Relaxed surfaces of SiW (P4/nmm)

Miller indices refer to the conventional cell with roughly a = 3.2 Å, c = 5.5 Å. A slab's termination, or an adsorbate's site, needn't be the most stable one. Unless it was free, the lattice is the bulk crystal's, which may come from another functional.

A (001) slab (4 Si and 4 W atoms), relaxed in RPBE:
8
Lattice="3.1967 0 0 0 3.1967 0 0 0 24.6211" pbc="T T F"
Si 2.398 2.398 7.494
W 0.799 0.799 8.623
W 2.398 2.398 10.324
Si 0.799 0.799 11.599
Si 2.398 2.398 13.022
W 0.799 0.799 14.297
W 2.398 2.398 15.998
Si 0.799 0.799 17.127

A (001) slab with C added as an adsorbate (1 C, 16 Si and 16 W atoms), relaxed in RPBE with the first 16 atoms held:
33
Lattice="6.3934 0 0 0 6.3934 0 0 0 24.6211" pbc="T T F"
Si 2.398 2.398 6.244
Si 5.594 2.398 6.244
Si 2.398 5.594 6.244
Si 5.594 5.594 6.244
W 0.799 0.799 7.373
W 3.996 0.799 7.373
W 0.799 3.996 7.373
W 3.996 3.996 7.373
W 2.398 2.398 9.074
W 5.594 2.398 9.074
W 2.398 5.594 9.074
W 5.594 5.594 9.074
Si 0.799 0.799 10.349
Si 3.996 0.799 10.349
Si 0.799 3.996 10.349
Si 3.996 3.996 10.349
Si 2.403 2.398 11.788
Si 5.589 2.398 11.788
Si 2.411 5.594 11.783
Si 5.581 5.594 11.783
W 0.799 0.791 13.04
W 3.996 0.797 13.032
W 0.799 4.004 13.04
W 3.996 3.999 13.032
W 2.326 2.398 14.719
W 5.667 2.398 14.718
W 2.372 5.594 14.801
W 5.622 5.594 14.801
Si 3.997 0.823 15.791
Si 3.997 3.972 15.791
Si 0.801 0.607 16.167
Si 0.801 4.188 16.167
C 0.799 2.398 16.337

A (001) slab with O added as an adsorbate (1 O, 16 Si and 16 W atoms), relaxed in RPBE with the first 16 atoms held:
33
Lattice="6.3934 0 0 0 6.3934 0 0 0 24.6211" pbc="T T F"
Si 2.398 2.398 6.244
Si 5.594 2.398 6.244
Si 2.398 5.594 6.244
Si 5.594 5.594 6.244
W 0.799 0.799 7.373
W 3.996 0.799 7.373
W 0.799 3.996 7.373
W 3.996 3.996 7.373
W 2.398 2.398 9.074
W 5.594 2.398 9.074
W 2.398 5.594 9.074
W 5.594 5.594 9.074
Si 0.799 0.799 10.349
Si 3.996 0.799 10.349
Si 0.799 3.996 10.349
Si 3.996 3.996 10.349
Si 2.398 2.385 11.765
Si 5.594 2.4 11.779
Si 2.398 5.6 11.795
Si 5.594 5.589 11.758
W 0.772 0.798 13.047
W 4.024 0.798 13.047
W 0.799 3.993 13.048
W 3.996 3.993 13.048
W 2.398 2.358 14.6
W 5.594 5.556 14.649
W 2.398 5.603 14.777
W 5.594 2.477 14.953
Si 0.763 0.774 15.872
Si 4.032 0.774 15.872
Si 1.02 3.926 16.035
Si 3.775 3.926 16.035
O 2.398 3.043 16.847

A (001) slab with O added as an adsorbate (1 O, 16 Si and 16 W atoms), relaxed in RPBE with the first 16 atoms held:
33
Lattice="6.3934 0 0 0 6.3934 0 0 0 24.6211" pbc="T T F"
Si 2.398 2.398 6.244
Si 5.594 2.398 6.244
Si 2.398 5.594 6.244
Si 5.594 5.594 6.244
W 0.799 0.799 7.373
W 3.996 0.799 7.373
W 0.799 3.996 7.373
W 3.996 3.996 7.373
W 2.398 2.398 9.074
W 5.594 2.398 9.074
W 2.398 5.594 9.074
W 5.594 5.594 9.074
Si 0.799 0.799 10.349
Si 3.996 0.799 10.349
Si 0.799 3.996 10.349
Si 3.996 3.996 10.349
Si 2.402 2.402 11.783
Si 5.59 2.402 11.783
Si 2.402 5.59 11.783
Si 5.59 5.59 11.783
W 3.996 0.799 13.048
W 0.799 3.996 13.048
W 0.799 0.799 13.053
W 3.996 3.996 13.088
W 2.389 2.389 14.718
W 5.603 2.389 14.718
W 2.389 5.603 14.718
W 5.603 5.603 14.718
Si 3.996 0.799 15.85
Si 0.799 3.996 15.85
Si 3.996 3.996 15.959
Si 0.799 0.799 16.187
O 0.799 0.799 17.749
